Relaxed point defects in Ba2MgSe3 (Pnma)

Each is one defect in a periodic cell, named by the atoms that it adds and removes. Nearby atoms may have rearranged, and its site needn't be the most stable one. Unless it was free, the lattice is the bulk crystal's, which may come from another functional.

Ba in place of one Se atom (Ba25Mg12Se35, charge +4), relaxed in r2SCAN+rVV10:
72
Lattice="-9.1995 -4.4779 0 -9.1995 8.9559 0 0 -4.4779 -17.8233" pbc="T T T"
Ba -11.344 -3.37 -17.027
Ba -2.226 -3.32 -17.001
Mg -14.564 1.145 -17.031
Ba -11.122 1.073 -17.03
Se -8.048 -3.308 -16.513
Se -8.006 1.109 -16.451
Se -16.97 1.03 -16.292
Se -13.557 -1.043 -16.038
Se -4.567 -1.05 -15.977
Se -4.539 -5.694 -15.812
Mg -5.736 -3.312 -15.495
Mg -5.686 1.242 -15.466
Ba -8.409 -5.47 -14.141
Ba -8.799 3.206 -14.093
Ba -8.377 -1.097 -13.954
Se -1.55 -3.197 -13.756
Ba -14.64 0.818 -13.771
Se -10.69 -3.477 -13.726
Se -11.09 1.071 -13.735
Se -6.19 -3.369 -12.952
Se -6.188 1.615 -12.957
Ba -3.863 -1.059 -12.703
Ba -12.784 3.718 -12.55
Ba -12.534 -1.489 -12.402
Mg -1.054 -3.221 -11.185
Mg -10.447 1.145 -11.208
Mg -10.153 -3.567 -11.124
Se -8.741 -5.692 -10.806
Se -9.213 3.379 -10.764
Se -9.258 -1.11 -10.697
Se -12.945 1.13 -10.444
Se -12.512 -3.555 -10.096
Se -3.363 -3.225 -10.134
Ba -6.808 1.11 -9.662
Ba -6.679 -3.337 -9.628
Ba -16.061 1.048 -9.378
Ba -11.7 3.354 -8.068
Ba -11.703 -1.149 -8.048
Ba -2.477 -1.161 -7.87
Se -5.784 -1.083 -7.576
Se -14.953 3.358 -7.569
Se -5.772 3.261 -7.545
Se -9.292 -3.373 -7.22
Se -9.362 1.116 -7.234
Se -9.29 5.564 -7.12
Mg -8.123 -1.113 -6.589
Mg -17.289 3.365 -6.555
Mg -8.107 3.292 -6.503
Ba -5.439 -3.352 -5.088
Ba -14.602 1.1 -5.031
Ba -5.399 1.092 -5.013
Se -12.207 -1.146 -4.805
Se -12.229 3.39 -4.797
Se -3.031 -1.165 -4.7
Se -7.638 -1.121 -4.078
Se -16.807 3.359 -4.056
Se -7.591 3.321 -4.014
Ba -10.01 -3.365 -3.824
Ba -10.035 1.117 -3.838
Ba -9.988 5.573 -3.798
Mg -12.726 -1.138 -2.307
Mg -12.688 3.312 -2.292
Mg -3.512 -1.074 -2.227
Se -13.902 1.117 -1.66
Se -4.728 1.109 -1.583
Se -13.974 5.607 -1.64
Se -10.412 -1.153 -1.256
Se -10.362 3.34 -1.286
Se -10.395 7.872 -1.203
Ba -7.254 -0.987 -0.911
Ba -16.396 3.214 -0.904
Ba -7.046 3.366 -0.792

Ba in place of one Se atom (Ba25Mg12Se35, charge -2), loosely relaxed in r2SCAN+rVV10:
72
Lattice="-9.1995 -4.4779 0 -9.1995 8.9559 0 0 -4.4779 -17.8233" pbc="T T T"
Ba -2.16 -3.334 -17.056
Ba -11.377 -3.37 -17.042
Ba -11.446 1.102 -17.043
Se -8.013 -7.843 -16.619
Se -8.038 -3.328 -16.606
Se -8.054 1.056 -16.61
Se -4.524 -5.539 -16.249
Se -13.74 -1.19 -16.191
Se -4.524 -1.132 -16.123
Mg -5.729 -3.358 -15.532
Mg -5.737 1.09 -15.54
Mg -14.912 1.127 -15.284
Ba -8.504 -5.568 -14.268
Ba -8.492 3.286 -14.245
Ba -8.463 -1.127 -14.025
Se -10.86 -3.352 -13.807
Se -1.605 -3.364 -13.827
Se -10.839 1.103 -13.829
Se -6.29 -3.374 -13.028
Se -6.272 1.119 -13.043
Ba -13.053 3.409 -12.912
Ba -13.085 -1.122 -12.831
Ba -3.868 -1.128 -12.783
Ba -15.671 1.26 -11.987
Mg -10.278 -3.378 -11.311
Mg -1.125 -3.364 -11.32
Mg -10.33 1.166 -11.33
Se -9.015 -5.666 -10.789
Se -8.998 3.435 -10.811
Se -9.14 -1.099 -10.69
Se -12.607 -3.399 -10.28
Se -3.421 -3.357 -10.268
Se -12.729 1.167 -10.348
Ba -6.725 1.19 -9.785
Ba -6.722 -3.417 -9.741
Ba -16.201 1.065 -8.964
Ba -11.694 -1.11 -8.22
Ba -11.709 3.353 -8.165
Ba -2.455 -1.127 -8.135
Se -5.747 -1.11 -7.631
Se -5.751 3.202 -7.425
Se -14.95 3.464 -7.435
Se -9.289 -3.358 -7.188
Se -9.333 1.11 -7.222
Se -9.389 5.606 -6.934
Mg -8.074 -1.11 -6.619
Mg -8.126 3.252 -6.456
Mg -8.112 -5.534 -6.432
Ba -5.316 -3.326 -5.064
Ba -5.298 1.067 -5.053
Ba -14.527 1.109 -5.039
Se -12.107 -1.133 -4.886
Se -12.107 3.345 -4.855
Se -2.894 -1.123 -4.834
Se -7.559 -1.112 -4.097
Se -7.552 3.322 -4.002
Se -16.73 3.365 -3.976
Ba -9.93 -3.351 -3.791
Ba -9.958 1.097 -3.802
Ba -9.946 5.587 -3.701
Mg -12.623 -1.132 -2.384
Mg -12.633 3.343 -2.354
Mg -3.42 -1.113 -2.32
Se -13.821 1.097 -1.783
Se -4.622 1.131 -1.769
Se -13.816 5.592 -1.778
Se -10.326 -1.111 -1.317
Se -10.341 3.342 -1.278
Se -10.324 7.834 -1.261
Ba -6.993 -1.14 -0.823
Ba -6.984 3.335 -0.825
Ba -16.166 3.357 -0.766

Ba in place of one Se atom (Ba25Mg12Se35, charge +3, atomic moments summing to 0.3 μB), relaxed in r2SCAN+rVV10:
72
Lattice="-9.1995 -4.4779 0 -9.1995 8.9559 0 0 -4.4779 -17.8233" pbc="T T T"
Mg -14.553 1.134 -17.076
Ba -11.331 -3.384 -17.003
Ba -2.177 -3.326 -17.003
Ba -11.104 1.088 -16.999
Se -8.047 -3.352 -16.467
Se -7.764 -7.88 -16.354
Se -8.002 1.122 -16.443
Se -13.584 -1.085 -16.077
Se -4.548 -1.092 -15.998
Se -4.461 -5.661 -15.924
Mg -5.722 -3.349 -15.481
Mg -5.681 1.188 -15.471
Ba -8.416 -5.546 -13.979
Ba -8.655 3.288 -13.972
Ba -8.379 -1.11 -13.936
Ba -14.53 0.966 -13.866
Se -1.588 -3.227 -13.751
Se -10.711 -3.465 -13.694
Se -11.012 1.086 -13.727
Se -6.182 1.406 -12.954
Se -6.171 -3.415 -12.941
Ba -3.857 -1.08 -12.682
Ba -12.632 -1.466 -12.451
Ba -12.763 3.68 -12.506
Mg -1.052 -3.236 -11.194
Mg -10.445 1.112 -11.198
Mg -10.241 -3.489 -11.095
Se -9.237 -1.112 -10.664
Se -9.291 3.345 -10.676
Se -8.963 -5.605 -10.596
Se -12.893 1.102 -10.395
Se -12.597 -3.484 -10.087
Se -3.382 -3.243 -10.127
Ba -6.822 1.13 -9.658
Ba -6.715 -3.336 -9.636
Ba -16.077 1.068 -9.539
Ba -11.708 -1.122 -8.051
Ba -11.692 3.348 -8.077
Ba -2.442 -1.139 -7.937
Se -5.78 -1.083 -7.587
Se -14.959 3.346 -7.602
Se -5.787 3.315 -7.572
Se -9.291 -3.352 -7.177
Se -9.348 1.122 -7.192
Se -9.297 5.566 -7.124
Mg -8.111 -1.104 -6.581
Mg -17.287 3.356 -6.582
Mg -8.101 3.322 -6.513
Ba -5.436 -3.357 -5.118
Ba -14.611 1.106 -5.059
Ba -5.398 1.107 -5.047
Se -12.208 -1.135 -4.812
Se -12.229 3.382 -4.794
Se -3.026 -1.158 -4.738
Se -7.616 -1.118 -4.07
Se -16.806 3.36 -4.071
Se -7.587 3.33 -4.01
Ba -10.005 -3.361 -3.835
Ba -10.025 1.118 -3.836
Ba -9.99 5.575 -3.813
Mg -12.731 -1.133 -2.315
Mg -3.516 -1.076 -2.259
Mg -12.689 3.303 -2.287
Se -13.913 1.11 -1.673
Se -13.969 5.6 -1.682
Se -4.721 1.111 -1.619
Se -10.412 -1.14 -1.274
Se -10.364 3.339 -1.275
Se -10.398 7.857 -1.234
Ba -7.251 -0.982 -0.894
Ba -16.402 3.209 -0.906
Ba -7.05 3.348 -0.765

Ba in place of one Se atom (Ba25Mg12Se35, charge +1, atomic moments summing to 0.4 μB), relaxed in r2SCAN+rVV10:
72
Lattice="-9.1995 -4.4779 0 -9.1995 8.9559 0 0 -4.4779 -17.8233" pbc="T T T"
Ba -3.122 -3.323 -17.215
Ba -11.384 -3.395 -16.989
Ba -11.452 1.154 -16.984
Ba -9.197 -8.454 -16.833
Se -8.128 -3.392 -16.555
Se -8.121 1.442 -16.533
Se -13.621 -1.141 -16.038
Se -4.842 -1.043 -15.984
Se -4.772 -5.622 -15.943
Mg -15.167 0.99 -15.572
Mg -5.823 1.28 -15.427
Mg -5.951 -3.352 -15.338
Ba -8.469 -1.074 -14.008
Ba -8.372 -5.531 -13.874
Se -1.564 -3.324 -13.945
Se -10.832 -3.355 -13.741
Se -10.849 1.141 -13.722
Ba -8.393 3.28 -13.705
Se -6.278 -3.297 -12.864
Se -15.455 1.113 -12.926
Se -6.23 1.109 -12.908
Ba -13.026 -1.101 -12.692
Ba -3.825 -1.096 -12.715
Ba -13.062 3.345 -12.723
Mg -1.119 -3.343 -11.316
Mg -10.33 -3.336 -11.234
Mg -10.35 1.115 -11.204
Se -9.138 -5.599 -10.654
Se -9.121 -1.106 -10.647
Se -9.161 3.375 -10.579
Se -3.416 -3.363 -10.274
Se -12.633 -3.356 -10.184
Se -12.646 1.125 -10.169
Ba -6.761 -3.357 -9.654
Ba -15.948 1.14 -9.674
Ba -6.747 1.124 -9.66
Ba -2.376 -1.137 -8.157
Ba -11.572 -1.12 -8.116
Ba -11.587 3.374 -8.125
Se -5.705 -1.132 -7.626
Se -14.888 3.365 -7.606
Se -5.704 3.386 -7.616
Se -9.202 -3.372 -7.16
Se -9.22 5.61 -7.152
Se -9.198 1.128 -7.13
Mg -8.017 -1.131 -6.559
Mg -17.199 3.347 -6.555
Mg -8.017 3.386 -6.547
Ba -5.319 1.136 -5.206
Ba -5.285 -3.367 -5.121
Ba -14.46 1.11 -5.108
Se -2.876 -1.094 -4.923
Se -12.044 3.346 -4.862
Se -12.022 -1.141 -4.837
Se -7.482 -1.121 -4.05
Se -16.658 3.327 -4.043
Se -7.486 3.384 -4.039
Ba -9.831 -3.388 -3.813
Ba -9.854 1.119 -3.777
Ba -9.898 5.61 -3.812
Mg -3.477 -1.089 -2.489
Mg -12.58 -1.169 -2.385
Mg -12.52 3.364 -2.375
Se -4.826 1.142 -1.957
Se -13.685 1.083 -1.764
Se -13.724 5.618 -1.797
Se -10.433 7.871 -1.314
Se -10.296 3.371 -1.213
Se -10.339 -1.394 -1.062
Ba -15.863 3.327 -0.893
Ba -6.941 -1.134 -0.807
Ba -7.082 3.449 -0.753

Ba in place of one Se atom (Ba25Mg12Se35, charge -1, atomic moments summing to 0.4 μB), loosely relaxed in r2SCAN+rVV10:
72
Lattice="-9.1995 -4.4779 0 -9.1995 8.9559 0 0 -4.4779 -17.8233" pbc="T T T"
Ba -2.161 -3.337 -17.063
Ba -11.384 -3.36 -17.049
Ba -11.432 1.106 -17.038
Se -8.023 -7.822 -16.604
Se -8.04 -3.332 -16.615
Se -8.052 1.061 -16.612
Se -4.515 -5.529 -16.232
Se -13.735 -1.186 -16.204
Se -4.518 -1.122 -16.12
Mg -5.726 -3.348 -15.545
Mg -5.738 1.099 -15.538
Mg -14.9 1.132 -15.314
Ba -8.519 -5.507 -14.26
Ba -8.533 3.269 -14.258
Ba -8.458 -1.12 -14.026
Se -10.852 -3.358 -13.808
Se -1.588 -3.344 -13.819
Se -10.841 1.095 -13.821
Se -6.273 -3.378 -13.041
Se -6.276 1.134 -13.041
Ba -13.035 -1.165 -12.853
Ba -13.025 3.404 -12.898
Ba -3.869 -1.122 -12.777
Ba -15.666 1.1 -11.992
Mg -10.277 -3.381 -11.308
Mg -1.131 -3.363 -11.307
Mg -10.33 1.136 -11.324
Se -9.009 -5.68 -10.795
Se -9.038 3.411 -10.786
Se -9.132 -1.112 -10.682
Se -12.603 -3.398 -10.271
Se -3.425 -3.36 -10.259
Se -12.732 1.147 -10.349
Ba -6.724 -3.421 -9.759
Ba -6.726 1.184 -9.776
Ba -16.211 1.121 -8.959
Ba -11.684 -1.112 -8.212
Ba -11.699 3.342 -8.167
Ba -2.46 -1.128 -8.141
Se -5.743 -1.118 -7.639
Se -5.754 3.235 -7.443
Se -14.951 3.478 -7.432
Se -9.301 -3.358 -7.196
Se -9.318 1.114 -7.22
Se -9.374 5.59 -6.932
Mg -8.069 -1.12 -6.628
Mg -8.121 3.259 -6.453
Mg -8.115 -5.516 -6.429
Ba -5.315 -3.32 -5.057
Ba -5.315 1.075 -5.072
Ba -14.535 1.11 -5.029
Se -12.112 -1.127 -4.892
Se -12.115 3.353 -4.851
Se -2.893 -1.124 -4.838
Se -7.562 -1.118 -4.101
Se -7.546 3.321 -3.998
Se -16.735 3.376 -3.974
Ba -9.945 -3.348 -3.788
Ba -9.961 1.104 -3.811
Ba -9.946 5.589 -3.695
Mg -12.623 -1.126 -2.384
Mg -3.416 -1.11 -2.322
Mg -12.638 3.341 -2.346
Se -13.833 1.093 -1.776
Se -4.623 1.132 -1.783
Se -13.815 5.598 -1.772
Se -10.327 -1.102 -1.314
Se -10.343 3.342 -1.278
Se -10.325 7.837 -1.256
Ba -6.99 -1.133 -0.824
Ba -6.991 3.342 -0.816
Ba -16.178 3.364 -0.764

Mg in place of one Se atom (Ba24Mg13Se35, charge +2), relaxed in r2SCAN+rVV10:
72
Lattice="-9.1995 -4.4779 0 -9.1995 8.9559 0 0 -4.4779 -17.8233" pbc="T T T"
Mg -8.865 -7.914 -17.454
Ba -11.387 -3.371 -16.995
Ba -11.385 1.128 -16.981
Ba -2.866 -3.37 -16.921
Se -8.135 -3.397 -16.576
Se -8.078 1.212 -16.561
Se -13.791 -1.104 -16.102
Se -4.816 -5.653 -16.04
Se -4.758 -1.087 -15.988
Mg -15.205 1.036 -15.637
Mg -5.964 -3.352 -15.358
Mg -5.827 1.192 -15.415
Ba -8.523 -5.544 -13.959
Ba -8.51 -1.093 -13.994
Se -1.664 -3.372 -13.906
Ba -8.534 3.282 -13.932
Se -10.925 -3.329 -13.76
Se -10.929 1.111 -13.761
Se -15.596 1.099 -13.104
Se -6.343 -3.344 -12.892
Se -6.311 1.127 -12.926
Ba -13.123 -1.103 -12.705
Ba -3.894 -1.106 -12.68
Ba -13.14 3.331 -12.722
Mg -1.158 -3.368 -11.319
Mg -10.37 -3.331 -11.247
Mg -10.384 1.109 -11.245
Se -9.176 -5.603 -10.688
Se -9.172 3.355 -10.668
Se -9.155 -1.107 -10.647
Se -3.45 -3.368 -10.255
Se -12.662 -3.359 -10.182
Se -12.7 1.119 -10.217
Ba -6.779 -3.352 -9.65
Ba -15.991 1.123 -9.703
Ba -6.771 1.123 -9.665
Ba -11.593 3.363 -8.158
Ba -11.584 -1.12 -8.135
Ba -2.38 -1.136 -8.143
Se -5.682 -1.121 -7.599
Se -14.892 3.349 -7.618
Se -5.69 3.377 -7.618
Se -9.198 -3.37 -7.15
Se -9.21 1.132 -7.141
Se -9.215 5.596 -7.148
Mg -8.005 -1.117 -6.573
Mg -17.189 3.341 -6.565
Mg -7.993 3.37 -6.556
Ba -5.254 -3.348 -5.113
Ba -14.423 1.095 -5.125
Ba -5.244 1.129 -5.149
Se -12.04 3.374 -4.865
Se -11.98 -1.148 -4.805
Se -2.804 -1.117 -4.795
Se -7.469 -1.098 -4.056
Se -16.637 3.33 -4.041
Se -7.446 3.358 -4.039
Ba -9.802 -3.37 -3.84
Ba -9.862 1.14 -3.813
Ba -9.84 5.582 -3.817
Mg -12.505 3.369 -2.373
Mg -12.471 -1.194 -2.332
Mg -3.287 -1.067 -2.324
Se -13.625 1.046 -1.762
Se -4.626 1.144 -1.818
Se -13.701 5.64 -1.729
Se -10.27 3.375 -1.233
Se -10.19 -1.424 -0.99
Se -10.2 8.078 -1.005
Ba -6.821 -0.977 -0.904
Ba -15.9 3.155 -0.912
Ba -7.015 3.376 -0.756

Mg in place of one Se atom (Ba24Mg13Se35, charge +4), loosely relaxed in r2SCAN+rVV10:
72
Lattice="-9.1995 -4.4779 0 -9.1995 8.9559 0 0 -4.4779 -17.8233" pbc="T T T"
Ba -11.393 -3.404 -17.05
Ba -2.144 -3.349 -17.129
Ba -11.173 1.017 -17.087
Mg -14.691 1.03 -16.681
Se -7.966 -7.892 -16.542
Se -7.986 1.02 -16.542
Se -8.036 -3.412 -16.435
Se -4.488 -5.618 -16.281
Se -13.694 -1.173 -15.954
Se -4.563 -1.24 -15.973
Mg -5.713 -3.481 -15.468
Mg -5.694 1.036 -15.49
Ba -8.326 3.269 -14.171
Ba -8.446 -5.643 -14.104
Ba -8.345 -1.231 -13.978
Se -1.543 -3.367 -13.855
Se -10.695 0.971 -13.876
Se -10.834 -3.474 -13.785
Ba -12.699 3.265 -13.342
Se -6.225 1.099 -12.959
Ba -12.918 -1.255 -12.769
Se -6.081 -3.845 -12.71
Ba -3.868 -1.201 -12.72
Mg -10.444 1.194 -11.357
Mg -10.44 -3.484 -11.274
Mg -1.142 -3.389 -11.338
Se -9.161 3.336 -10.801
Se -9.12 -5.667 -10.711
Se -9.444 -1.077 -10.731
Se -12.993 1.386 -10.559
Mg -14.114 3.699 -10.355
Se -12.709 -3.424 -10.192
Se -3.374 -3.339 -10.149
Ba -6.815 1.116 -9.706
Ba -7.236 -3.052 -9.593
Ba -16.261 0.958 -9.521
Ba -11.733 -1.094 -8.141
Ba -2.52 -1.106 -8.009
Ba -11.513 3.357 -7.974
Se -15.013 3.472 -7.913
Se -5.828 -1.098 -7.599
Se -5.774 3.33 -7.615
Se -9.383 -3.334 -7.162
Se -9.321 1.118 -7.229
Se -9.264 5.572 -7.135
Mg -8.121 -5.564 -6.633
Mg -8.137 -1.085 -6.516
Mg -8.054 3.284 -6.494
Ba -5.412 -3.34 -5.099
Ba -14.578 1.074 -5.068
Ba -5.359 1.081 -5.042
Se -12.168 -1.15 -4.886
Se -3.003 -1.206 -4.779
Se -12.249 3.371 -4.835
Se -16.753 3.345 -4.178
Se -7.599 -1.14 -4.06
Se -7.554 3.311 -4.029
Ba -10.007 -3.395 -3.813
Ba -10.012 1.103 -3.838
Ba -9.963 5.549 -3.813
Mg -12.695 -1.151 -2.377
Mg -3.517 -1.177 -2.261
Mg -12.705 3.303 -2.297
Se -13.898 1.068 -1.721
Se -4.661 1.086 -1.729
Se -13.962 5.522 -1.529
Se -10.385 -1.115 -1.325
Se -10.356 3.276 -1.325
Se -10.365 7.784 -1.31
Ba -7.172 -1.044 -0.887
Ba -16.362 3.184 -0.945
Ba -7.014 3.257 -0.793

Mg in place of one Se atom (Ba24Mg13Se35, charge -2), relaxed in r2SCAN+rVV10:
72
Lattice="-9.1995 -4.4779 0 -9.1995 8.9559 0 0 -4.4779 -17.8233" pbc="T T T"
Ba -11.37 -3.344 -17.065
Ba -11.361 1.126 -17.068
Ba -2.15 -3.362 -17.001
Se -8.047 -3.377 -16.562
Se -8.041 -7.833 -16.523
Se -8.046 1.112 -16.541
Se -4.536 -5.598 -16.065
Se -13.747 -1.115 -16.081
Se -4.538 -1.125 -16.077
Mg -5.752 -3.364 -15.486
Mg -5.744 1.117 -15.478
Mg -14.941 1.125 -15.445
Ba -8.467 -5.606 -13.987
Ba -8.469 -1.12 -14.038
Ba -8.463 3.363 -13.983
Se -10.874 -3.36 -13.825
Se -10.879 1.126 -13.814
Se -1.637 -3.363 -13.677
Se -6.302 -3.35 -12.999
Se -6.282 1.109 -12.986
Se -15.484 1.12 -12.945
Ba -13.072 -1.123 -12.753
Ba -3.862 -1.137 -12.707
Ba -13.075 3.376 -12.692
Mg -10.354 -3.348 -11.306
Mg -10.362 1.101 -11.298
Mg -10.382 5.601 -11.046
Se -9.144 -5.547 -10.684
Se -9.149 -1.121 -10.726
Se -9.152 3.302 -10.689
Se -3.582 -3.353 -10.258
Se -12.68 -3.319 -10.307
Se -12.69 1.059 -10.284
Ba -6.808 -3.349 -9.684
Ba -6.8 1.116 -9.691
Ba -15.96 1.11 -9.574
Ba -11.609 -1.133 -8.122
Ba -2.473 -0.995 -8.102
Ba -11.677 3.238 -8.118
Se -5.756 -1.108 -7.62
Se -5.661 3.254 -7.6
Se -14.918 3.443 -7.594
Mg -9.439 5.599 -7.429
Se -9.264 1.013 -7.16
Se -9.278 -3.245 -7.148
Mg -8.069 3.278 -6.572
Mg -8.103 -5.515 -6.538
Mg -8.041 -1.118 -6.537
Ba -5.279 -3.353 -5.125
Ba -14.627 1.123 -5.134
Ba -5.306 1.104 -5.09
Se -12.144 -1.105 -4.83
Se -2.901 -1.117 -4.828
Se -12.13 3.329 -4.841
Se -7.497 -1.127 -4.025
Se -7.455 3.254 -4
Se -16.652 3.473 -3.978
Ba -9.819 5.593 -3.993
Ba -9.917 -3.346 -3.82
Ba -9.922 1.116 -3.838
Mg -12.629 3.37 -2.359
Mg -12.646 -1.118 -2.341
Mg -3.404 -1.139 -2.336
Se -13.839 1.125 -1.726
Se -4.602 1.103 -1.705
Se -13.819 5.603 -1.709
Se -10.333 -1.122 -1.273
Se -10.319 3.376 -1.304
Se -10.303 7.839 -1.28
Ba -7 -1.136 -0.803
Ba -16.198 3.358 -0.782
Ba -7.006 3.351 -0.799

Mg in place of one Se atom (Ba24Mg13Se35, charge +3, atomic moments summing to 0.3 μB), relaxed in r2SCAN+rVV10:
72
Lattice="-9.1995 -4.4779 0 -9.1995 8.9559 0 0 -4.4779 -17.8233" pbc="T T T"
Ba -11.386 -3.381 -17.07
Ba -2.17 -3.333 -17.111
Ba -11.2 1.077 -17.049
Mg -14.706 1.087 -16.652
Se -7.986 -7.853 -16.511
Se -8.098 -3.372 -16.542
Se -8.016 1.08 -16.544
Se -4.535 -5.569 -16.206
Se -4.535 -1.133 -16.09
Se -13.689 -1.122 -15.978
Mg -5.771 -3.337 -15.57
Mg -5.709 1.1 -15.512
Ba -8.426 3.289 -14.152
Ba -8.434 -5.564 -14.079
Ba -8.421 -1.156 -14.029
Se -10.841 -3.424 -13.803
Se -1.592 -3.364 -13.844
Se -10.821 1.087 -13.824
Ba -12.935 3.381 -13.148
Se -6.222 -3.405 -13.027
Se -6.241 1.174 -12.987
Ba -12.911 -1.239 -12.758
Ba -3.869 -1.151 -12.773
Mg -10.422 -3.451 -11.282
Mg -1.206 -3.436 -11.334
Mg -10.366 1.144 -11.327
Se -9.135 3.332 -10.775
Se -9.244 -5.699 -10.699
Se -9.303 -1.129 -10.727
Se -12.731 1.134 -10.287
Se -3.496 -3.528 -10.208
Se -12.704 -3.433 -10.21
Mg -14.023 3.285 -10.057
Ba -7.053 -3.26 -9.753
Ba -6.786 1.066 -9.712
Ba -16.287 0.96 -9.521
Ba -11.679 -1.178 -8.127
Ba -2.511 -1.183 -8.098
Ba -11.423 3.302 -7.923
Se -5.792 -1.194 -7.657
Se -14.957 3.349 -7.684
Se -5.756 3.302 -7.631
Se -9.336 -3.4 -7.22
Se -9.254 1.074 -7.194
Se -9.264 5.552 -7.112
Mg -8.12 -5.592 -6.596
Mg -8.091 -1.173 -6.58
Mg -8.014 3.271 -6.501
Ba -5.389 -3.366 -5.098
Ba -14.566 1.071 -5.081
Ba -5.356 1.06 -5.093
Se -12.17 -1.146 -4.888
Se -2.99 -1.209 -4.811
Se -12.21 3.366 -4.805
Se -7.588 -1.166 -4.097
Se -16.761 3.343 -4.136
Se -7.543 3.305 -4.032
Ba -10.013 -3.389 -3.839
Ba -9.995 1.092 -3.826
Ba -9.953 5.556 -3.798
Mg -12.706 -1.14 -2.382
Mg -3.517 -1.152 -2.291
Mg -12.698 3.324 -2.282
Se -4.689 1.098 -1.753
Se -13.903 1.098 -1.74
Se -13.957 5.556 -1.527
Se -10.394 -1.123 -1.341
Se -10.358 3.331 -1.313
Se -10.379 7.813 -1.31
Ba -7.184 -1.035 -0.905
Ba -16.366 3.232 -0.92
Ba -7.03 3.318 -0.803

Mg in place of one Se atom (Ba24Mg13Se35, charge +1, atomic moments summing to 0.3 μB), loosely relaxed in r2SCAN+rVV10:
72
Lattice="-9.1995 -4.4779 0 -9.1995 8.9559 0 0 -4.4779 -17.8233" pbc="T T T"
Mg -8.777 -7.895 -17.568
Ba -11.391 -3.365 -17.002
Ba -11.403 1.127 -16.995
Ba -2.754 -3.375 -16.871
Se -8.127 -3.381 -16.564
Se -8.084 1.173 -16.555
Se -13.814 -1.101 -16.096
Se -4.794 -5.656 -16.029
Se -4.729 -1.086 -15.982
Mg -15.281 1.049 -15.682
Mg -5.938 -3.359 -15.372
Mg -5.831 1.184 -15.418
Ba -8.56 -5.591 -14.005
Ba -8.514 -1.098 -14.01
Ba -8.571 3.331 -13.987
Se -1.75 -3.371 -13.793
Se -10.937 -3.333 -13.76
Se -10.935 1.111 -13.76
Se -15.598 1.1 -13.098
Se -6.361 -3.358 -12.898
Se -6.339 1.14 -12.926
Ba -13.144 -1.099 -12.729
Ba -3.917 -1.105 -12.666
Ba -13.161 3.324 -12.712
Mg -1.186 -3.367 -11.272
Mg -10.372 -3.338 -11.256
Mg -10.383 1.11 -11.252
Se -9.179 -5.602 -10.679
Se -9.176 3.354 -10.665
Se -9.159 -1.111 -10.648
Se -12.665 -3.35 -10.181
Se -3.478 -3.367 -10.205
Se -12.699 1.105 -10.215
Ba -15.998 1.122 -9.717
Ba -6.78 1.128 -9.667
Ba -6.79 -3.357 -9.645
Ba -11.596 3.351 -8.153
Ba -11.581 -1.121 -8.129
Ba -2.38 -1.127 -8.132
Se -5.687 -1.113 -7.605
Se -14.899 3.34 -7.623
Se -5.699 3.379 -7.62
Se -9.22 5.592 -7.152
Se -9.195 -3.365 -7.138
Se -9.215 1.129 -7.145
Mg -8.005 -1.113 -6.564
Mg -17.196 3.34 -6.563
Mg -8.002 3.366 -6.548
Ba -5.251 -3.343 -5.098
Ba -14.416 1.088 -5.121
Ba -5.236 1.134 -5.133
Se -12.032 3.364 -4.876
Se -11.965 -1.157 -4.817
Se -2.79 -1.091 -4.813
Se -7.452 -1.075 -4.065
Se -16.623 3.303 -4.06
Se -7.449 3.363 -4.038
Ba -9.737 -3.371 -3.752
Ba -9.855 1.132 -3.797
Ba -9.855 5.593 -3.792
Mg -12.493 3.369 -2.377
Mg -12.461 -1.193 -2.334
Mg -3.27 -1.058 -2.331
Se -13.61 1.055 -1.784
Se -4.591 1.146 -1.8
Se -13.631 5.641 -1.769
Se -10.255 3.364 -1.235
Se -10.211 -1.368 -1.011
Se -10.208 8.048 -1.027
Ba -6.816 -1.019 -0.904
Ba -15.935 3.19 -0.913
Ba -6.986 3.368 -0.755

Mg in place of one Se atom (Ba24Mg13Se35, charge -1, atomic moments summing to 0.3 μB), loosely relaxed in r2SCAN+rVV10:
72
Lattice="-9.1995 -4.4779 0 -9.1995 8.9559 0 0 -4.4779 -17.8233" pbc="T T T"
Ba -11.37 -3.348 -17.057
Ba -11.362 1.126 -17.054
Ba -2.16 -3.358 -17.03
Se -8.043 -7.836 -16.53
Se -8.047 -3.375 -16.547
Se -8.047 1.116 -16.543
Se -4.536 -5.596 -16.063
Se -13.743 -1.118 -16.081
Se -4.541 -1.122 -16.069
Mg -5.747 -3.362 -15.477
Mg -14.938 1.123 -15.465
Mg -5.747 1.119 -15.479
Ba -8.457 -5.607 -14.006
Ba -8.462 -1.12 -14.035
Ba -8.456 3.367 -14.007
Se -10.861 -3.371 -13.8
Se -10.865 1.133 -13.791
Se -1.661 -3.357 -13.748
Se -6.282 -3.356 -12.975
Se -15.466 1.121 -12.957
Se -6.279 1.118 -12.976
Ba -13.054 -1.126 -12.758
Ba -3.863 -1.126 -12.716
Ba -13.059 3.371 -12.711
Mg -10.346 -3.362 -11.284
Mg -10.342 1.115 -11.282
Mg -1.178 -3.349 -11.201
Se -9.142 -5.597 -10.663
Se -9.143 -1.123 -10.712
Se -9.156 3.359 -10.668
Se -12.671 -3.325 -10.277
Se -12.665 1.069 -10.258
Se -3.504 -3.354 -10.216
Ba -6.785 -3.348 -9.683
Ba -6.79 1.116 -9.693
Ba -15.904 1.104 -9.644
Ba -11.622 -1.134 -8.119
Ba -2.485 -1.007 -8.102
Ba -11.686 3.256 -8.11
Se -5.754 -1.106 -7.615
Se -5.688 3.271 -7.606
Se -14.939 3.42 -7.608
Mg -9.388 5.595 -7.315
Se -9.291 -3.238 -7.172
Se -9.287 1 -7.18
Mg -8.12 -5.467 -6.554
Mg -8.088 3.225 -6.578
Mg -8.047 -1.117 -6.54
Ba -5.293 -3.357 -5.111
Ba -14.63 1.123 -5.131
Ba -5.313 1.106 -5.075
Se -12.151 -1.105 -4.84
Se -2.909 -1.125 -4.828
Se -12.135 3.339 -4.838
Se -7.505 -1.127 -4.033
Se -7.477 3.272 -4.015
Se -16.683 3.446 -4.005
Ba -9.849 5.592 -3.892
Ba -9.93 -3.343 -3.814
Ba -9.933 1.112 -3.829
Mg -12.646 -1.114 -2.344
Mg -3.419 -1.134 -2.333
Mg -12.638 3.362 -2.349
Se -13.848 1.122 -1.737
Se -4.61 1.109 -1.715
Se -13.825 5.6 -1.719
Se -10.333 -1.116 -1.283
Se -10.323 3.372 -1.3
Se -10.311 7.834 -1.287
Ba -7.003 -1.131 -0.798
Ba -7.006 3.346 -0.789
Ba -16.201 3.361 -0.787
